Relaxed structures: P63/mmc CuAlO2(10-10) on Fm-3m CaSe(100)

2 cells of CuAlO2(10-10) on 4 of CaSe(100), with [1-210] along [001]; the film is strained by +4.8% and +4.5% in the plane and −2.3% along its normal. The learned potential PET-MAD placed the film on the substrate, for up to three pairs of terminations. DFT then relaxed up to 6 Å on each side of the interface, with the rest of the substrate held and the rest of the film rigid, and the same atoms of each slab alone.

The interface (32 Al, 28 Ca, 32 Cu, 64 O and 28 Se atoms), relaxed in r2SCAN+rVV10:
184
Lattice="4.1864 4.1864 0 -8.3727 8.3727 0 0 0 51.84" pbc="T T F"
Se -2.093 2.092 6.555
Se 2.094 2.092 6.555
Se -6.279 6.279 6.555
Se -2.093 6.279 6.555
Ca 0.001 -0.001 6.667
Ca -4.186 4.185 6.667
Ca 0.001 4.185 6.667
Ca -4.186 8.372 6.667
Ca -2.093 2.093 9.521
Ca 2.094 2.093 9.521
Ca -6.279 6.279 9.521
Ca -2.093 6.279 9.521
Se -0.002 4.186 9.562
Se 4.185 4.186 9.562
Se -4.188 8.372 9.562
Se -0.002 8.372 9.562
Ca 0 0 12.5
Se -2.093 2.093 12.5
Se 2.093 2.093 12.5
Ca -4.186 4.186 12.5
Ca 0 4.186 12.5
Se -6.28 6.28 12.5
Se -2.093 6.279 12.5
Ca -4.186 8.373 12.5
Se 0 0 15.46
Ca -2.093 2.093 15.46
Ca 2.093 2.093 15.46
Se -4.186 4.186 15.46
Se 0 4.186 15.46
Ca -6.28 6.279 15.46
Ca -2.093 6.279 15.46
Se -4.186 8.373 15.46
Ca 0 0 18.42
Se -2.093 2.093 18.42
Se 2.093 2.093 18.42
Ca -4.186 4.186 18.42
Ca 0 4.186 18.42
Se -6.28 6.28 18.42
Se -2.093 6.279 18.42
Ca -4.186 8.373 18.42
Ca -6.271 10.461 21.321
Ca -2.097 2.1 21.381
Se -4.179 4.183 21.367
Se -0.001 4.191 21.404
Ca -6.265 6.268 21.373
Ca -2.086 6.277 21.443
Se -8.369 8.372 21.351
Se -4.17 8.36 21.396
Ca -8.367 8.374 24.219
Se -6.263 10.455 24.212
Se -2.131 2.138 24.317
Ca -4.178 4.186 24.251
Se -6.225 6.231 24.29
Ca 0.047 4.149 24.415
Ca -4.2 8.397 24.412
Se -2.074 6.269 24.638
Cu -6.215 10.432 26.689
O 0.679 3.541 26.825
O -4.737 8.96 26.829
O -1.218 1.256 27.105
O -7.006 7.045 27.122
Cu -8.297 8.338 27.218
Al -0.826 2.95 27.726
Al 1.272 5.049 27.722
Al -5.315 7.445 27.732
Al -3.221 9.54 27.729
O -2.711 2.749 28.391
O -5.511 5.551 28.393
O -3.407 7.632 28.448
Cu -4.111 4.15 28.529
O -0.638 4.862 28.454
Cu -2.022 6.246 28.525
O -0.237 2.41 29.375
O 1.813 4.461 29.373
O -5.852 8.028 29.383
Cu -7.206 9.43 29.388
O -3.803 10.077 29.381
Cu -5.206 11.431 29.386
Al -2.032 2.069 30.106
Al 0.044 4.181 30.113
Al -6.19 6.228 30.106
Al -4.081 8.306 30.115
O -1.699 3.817 30.901
Cu -3.07 5.189 30.896
O 0.408 5.924 30.901
O -4.442 6.561 30.9
Cu -0.964 7.295 30.896
O -2.336 8.666 30.9
O -1.315 1.351 31.711
O 0.772 3.451 31.722
O -6.906 6.945 31.711
Cu -8.297 8.335 31.706
O -4.807 9.033 31.723
Cu -6.203 10.429 31.715
Al -0.971 3.101 32.513
Al 1.122 5.194 32.513
Al -5.157 7.288 32.512
Al -3.064 9.382 32.512
O -2.725 2.774 33.314
Cu -4.109 4.151 33.321
O -0.631 4.867 33.314
O -5.494 5.524 33.314
Cu -2.015 6.244 33.321
O -3.401 7.618 33.314
O -0.261 2.385 34.111
O 1.832 4.478 34.111
O -5.864 8.007 34.109
Cu -7.249 9.384 34.105
O -3.771 10.1 34.109
Cu -5.155 11.477 34.105
Al -2.018 2.054 34.911
Al 0.076 4.148 34.911
Al -6.204 6.242 34.91
Al -4.111 8.335 34.91
O -1.678 3.821 35.712
Cu -3.062 5.198 35.719
O 0.415 5.914 35.712
O -4.448 6.571 35.712
Cu -0.969 7.291 35.719
O -2.354 8.664 35.712
O -1.307 1.338 36.509
O 0.786 3.431 36.509
O -6.911 6.96 36.508
Cu -8.295 8.337 36.504
O -4.818 9.053 36.508
Cu -6.202 10.431 36.504
Al -0.971 3.101 37.309
Al 1.122 5.194 37.309
Al -5.157 7.288 37.308
Al -3.064 9.382 37.308
O -2.725 2.774 38.11
Cu -4.109 4.151 38.117
O -0.631 4.867 38.11
O -5.494 5.524 38.11
Cu -2.015 6.244 38.117
O -3.401 7.618 38.11
O -0.261 2.385 38.907
O 1.832 4.478 38.907
O -5.864 8.007 38.906
Cu -7.249 9.384 38.902
O -3.771 10.1 38.906
Cu -5.155 11.477 38.902
Al -2.018 2.054 39.707
Al 0.076 4.148 39.707
Al -6.204 6.242 39.706
Al -4.111 8.335 39.706
O -1.667 3.8 40.504
Cu -3.062 5.197 40.508
O 0.427 5.893 40.504
O -4.459 6.589 40.504
Cu -0.969 7.29 40.508
O -2.366 8.682 40.504
O -1.293 1.33 41.329
O 0.8 3.423 41.329
O -6.926 6.967 41.328
Cu -8.295 8.337 41.333
O -4.833 9.06 41.328
Cu -6.202 10.43 41.333
Al -0.951 3.08 42.117
Al 1.142 5.173 42.117
Al -5.179 7.309 42.115
Al -3.086 9.403 42.115
O -2.738 2.775 42.833
Cu -4.11 4.151 42.823
O -0.645 4.868 42.833
O -5.485 5.522 42.832
Cu -2.017 6.244 42.823
O -3.392 7.615 42.832
Cu -7.25 9.383 43.69
Cu -5.156 11.477 43.69
O -0.283 2.415 43.831
O 1.81 4.508 43.831
O -5.842 7.978 43.828
O -3.749 10.071 43.828
Al -2.217 2.252 44.504
Al -0.124 4.346 44.504
Al -6.009 6.042 44.503
Al -3.915 8.135 44.503
Cu -3.065 5.195 45.23
Cu -0.972 7.288 45.23
O -1.732 3.86 45.25
O 0.361 5.953 45.25
O -4.401 6.526 45.251
O -2.308 8.62 45.251

The strained slab of P63/mmc CuAlO2(10-10) alone (32 Al, 32 Cu and 64 O atoms), relaxed in r2SCAN+rVV10:
128
Lattice="4.1864 4.1864 0 -8.3727 8.3727 0 0 0 32" pbc="T T F"
O -1.253 1.292 6.868
O 0.84 3.385 6.869
O -6.956 6.997 6.867
Cu -8.291 8.331 6.907
O -4.863 9.09 6.868
Cu -6.198 10.424 6.907
Al -0.764 2.897 7.619
Al 1.329 4.99 7.619
Al -5.351 7.485 7.617
Al -3.258 9.579 7.617
O -2.698 2.739 8.289
O -0.605 4.832 8.289
O -5.51 5.551 8.289
O -3.417 7.644 8.289
Cu -4.104 4.145 8.442
Cu -2.011 6.238 8.442
O -0.245 2.379 9.284
O 1.848 4.472 9.283
O -5.869 8.003 9.282
Cu -7.244 9.377 9.287
O -3.776 10.097 9.283
Cu -5.15 11.471 9.287
Al -2.034 2.075 9.996
Al 0.059 4.168 9.996
Al -6.173 6.214 9.995
Al -4.08 8.307 9.996
O -1.689 3.824 10.785
Cu -3.057 5.191 10.787
O 0.404 5.917 10.785
O -4.425 6.559 10.784
Cu -0.964 7.285 10.787
O -2.332 8.652 10.784
O -1.316 1.355 11.607
O 0.778 3.448 11.607
O -6.892 6.934 11.606
Cu -8.29 8.331 11.599
O -4.799 9.028 11.606
Cu -6.197 10.424 11.599
Al -0.964 3.097 12.403
Al 1.129 5.19 12.403
Al -5.151 7.285 12.402
Al -3.058 9.378 12.402
O -2.718 2.77 13.204
Cu -4.102 4.147 13.211
O -0.625 4.864 13.204
O -5.488 5.521 13.204
Cu -2.009 6.24 13.211
O -3.394 7.614 13.204
O -0.254 2.381 14.001
O 1.839 4.474 14.001
O -5.858 8.003 13.999
Cu -7.242 9.38 13.995
O -3.764 10.096 13.999
Cu -5.149 11.473 13.995
Al -2.011 2.051 14.801
Al 0.082 4.144 14.801
Al -6.197 6.238 14.8
Al -4.104 8.331 14.8
O -1.671 3.817 15.602
Cu -3.055 5.194 15.609
O 0.422 5.91 15.602
O -4.441 6.567 15.602
Cu -0.962 7.287 15.609
O -2.348 8.66 15.602
O -1.301 1.334 16.399
O 0.792 3.428 16.399
O -6.904 6.956 16.397
Cu -8.289 8.333 16.393
O -4.811 9.049 16.397
Cu -6.195 10.427 16.393
Al -0.964 3.097 17.199
Al 1.129 5.19 17.199
Al -5.151 7.285 17.198
Al -3.058 9.378 17.198
O -2.718 2.77 18
Cu -4.102 4.147 18.007
O -0.625 4.864 18
O -5.488 5.521 18
Cu -2.009 6.24 18.007
O -3.394 7.614 18
O -0.254 2.381 18.797
O 1.839 4.474 18.797
O -5.858 8.003 18.796
Cu -7.242 9.38 18.792
O -3.764 10.096 18.796
Cu -5.149 11.473 18.792
Al -2.011 2.051 19.597
Al 0.082 4.144 19.597
Al -6.197 6.238 19.596
Al -4.104 8.331 19.596
O -1.66 3.796 20.394
Cu -3.055 5.193 20.398
O 0.433 5.889 20.394
O -4.453 6.585 20.394
Cu -0.962 7.286 20.398
O -2.36 8.679 20.394
O -1.286 1.326 21.219
O 0.807 3.419 21.219
O -6.92 6.963 21.218
Cu -8.289 8.333 21.223
O -4.826 9.056 21.218
Cu -6.195 10.426 21.223
Al -0.944 3.076 22.006
Al 1.149 5.17 22.006
Al -5.173 7.306 22.005
Al -3.079 9.399 22.005
O -2.732 2.771 22.723
Cu -4.103 4.147 22.713
O -0.638 4.864 22.723
O -5.478 5.518 22.722
Cu -2.01 6.24 22.713
O -3.385 7.611 22.722
Cu -7.243 9.38 23.58
Cu -5.15 11.473 23.58
O -0.277 2.411 23.721
O 1.816 4.505 23.721
O -5.836 7.974 23.718
O -3.743 10.067 23.718
Al -2.21 2.248 24.394
Al -0.117 4.342 24.394
Al -6.002 6.038 24.393
Al -3.909 8.131 24.393
O -1.726 3.856 25.14
Cu -3.058 5.191 25.12
O 0.367 5.949 25.14
O -4.394 6.522 25.14
Cu -0.965 7.284 25.12
O -2.301 8.616 25.14
